Relaxed structures from a DFT study of the aqueous cleavage of the B-N bond of B(OH)2-NHB(NH2)2 (a cluster model of boron nitride) by water; 3 further explicit waters

They can include metastable forms and fragments. Learned potentials proposed many of the starting structures.

The reactants' complex (2 B, 15 H, 3 N and 6 O atoms, singlet), relaxed in B3LYP-D4 in a continuum of water:
26
pbc="F F F"
N -0.825 -0.871 -1.765
B -0.989 -1.222 -0.381
N -2.295 -1.143 0.218
N 0.139 -1.559 0.462
B 1.54 -1.583 0.206
O 2.461 -2.06 1.115
O 2.037 -1.088 -0.989
O 0.643 1.629 2.042
O -1.852 1.701 0.877
O 1.924 1.82 -0.417
O -0.604 2.024 -1.616
H -1.625 -0.94 -2.388
H 0.048 -1.091 -2.235
H -3.127 -1.133 -0.367
H -2.471 -1.581 1.119
H -0.116 -1.83 1.41
H 2.072 -2.417 1.927
H 2.992 -1.231 -1.077
H 0.739 2.41 2.607
H -0.289 1.666 1.706
H -2.099 0.756 0.753
H -1.491 1.95 -0.007
H 1.545 1.763 0.493
H 0.313 2.09 -1.262
H 2.043 0.889 -0.685
H -0.712 1.051 -1.746

The products' complex (2 B, 15 H, 3 N and 6 O atoms, singlet), relaxed in B3LYP-D4 in a continuum of water:
26
pbc="F F F"
N 1.378 -0.028 -1.866
B 1.419 0.83 -0.698
N 1.733 0.296 0.579
N 1.019 2.22 -0.84
B -1.331 -0.91 1.8
O -1.2 -1.723 0.704
O -1.105 -1.523 3.017
O 1.344 -2.901 0.463
O -1.67 0.413 1.781
O -1.746 1.835 -0.542
O -1.413 -0.648 -1.733
H 1.492 0.396 -2.784
H 1.14 2.66 -1.75
H 1.618 0.833 1.432
H 1.828 -0.704 0.734
H 1.281 2.865 -0.096
H -1.333 -1.296 -0.188
H -1.202 -0.914 3.764
H 1.441 -3.576 1.151
H 1.849 -0.929 -1.821
H -1.742 0.857 0.901
H -1.744 0.242 -1.49
H 0.432 -2.555 0.581
H -0.787 2.09 -0.664
H -0.442 -0.491 -1.868
H -2.258 2.658 -0.566

An intermediate (2 B, 15 H, 3 N and 6 O atoms, singlet), relaxed in B3LYP-D4 in a continuum of water:
26
pbc="F F F"
N -0.783 1.977 -0.449
B -0.165 1.351 0.708
N -0.905 1.339 1.958
N 1.068 0.647 0.6
B 1.779 0.145 -0.607
O 1.782 1.076 -1.705
O 3.033 -0.469 -0.253
O -1.995 -1.275 1.665
O -1.565 -0.293 -1.877
O 0.893 -1.171 -1.24
O 0.12 -2.762 0.754
H -1.511 2.669 -0.287
H -0.159 2.263 -1.2
H -1.623 2.043 2.113
H -0.397 1.146 2.819
H 1.371 0.189 1.457
H 2.228 0.712 -2.482
H 3.499 -0.807 -1.03
H -2.661 -1.249 0.962
H -1.688 -0.333 1.761
H -1.706 -0.041 -2.802
H -1.421 0.566 -1.389
H 0.675 -1.808 -0.498
H 0 -0.868 -1.573
H -0.637 -2.235 1.122
H 0.767 -2.811 1.474

An intermediate (2 B, 15 H, 3 N and 6 O atoms, singlet), relaxed in B3LYP-D4 in a continuum of water:
26
pbc="F F F"
N 1.439 -0.885 -1.755
B 1.755 0.099 -0.795
N 2.954 0.842 -0.788
N 0.738 0.369 0.297
B -0.524 1.325 -0.116
O -0.025 2.575 -0.654
O -1.267 1.455 1.139
O -1.335 0.656 -1.128
O -0.337 -2.292 1.296
O -1.795 -0.536 2.899
O -1.956 -1.979 -0.947
H 0.57 -1.407 -1.745
H 2.056 -1.122 -2.525
H 3.158 1.556 -0.097
H 3.676 0.732 -1.492
H 1.195 0.808 1.103
H 0.482 3.072 0.003
H -2.041 2.023 1.017
H 0.362 -0.529 0.649
H -0.982 0.8 -2.017
H -0.856 -1.77 1.949
H -0.906 -2.303 0.492
H -1.604 0.221 2.286
H -1.377 -0.295 3.739
H -1.648 -2.397 -1.764
H -1.732 -1.016 -1.046
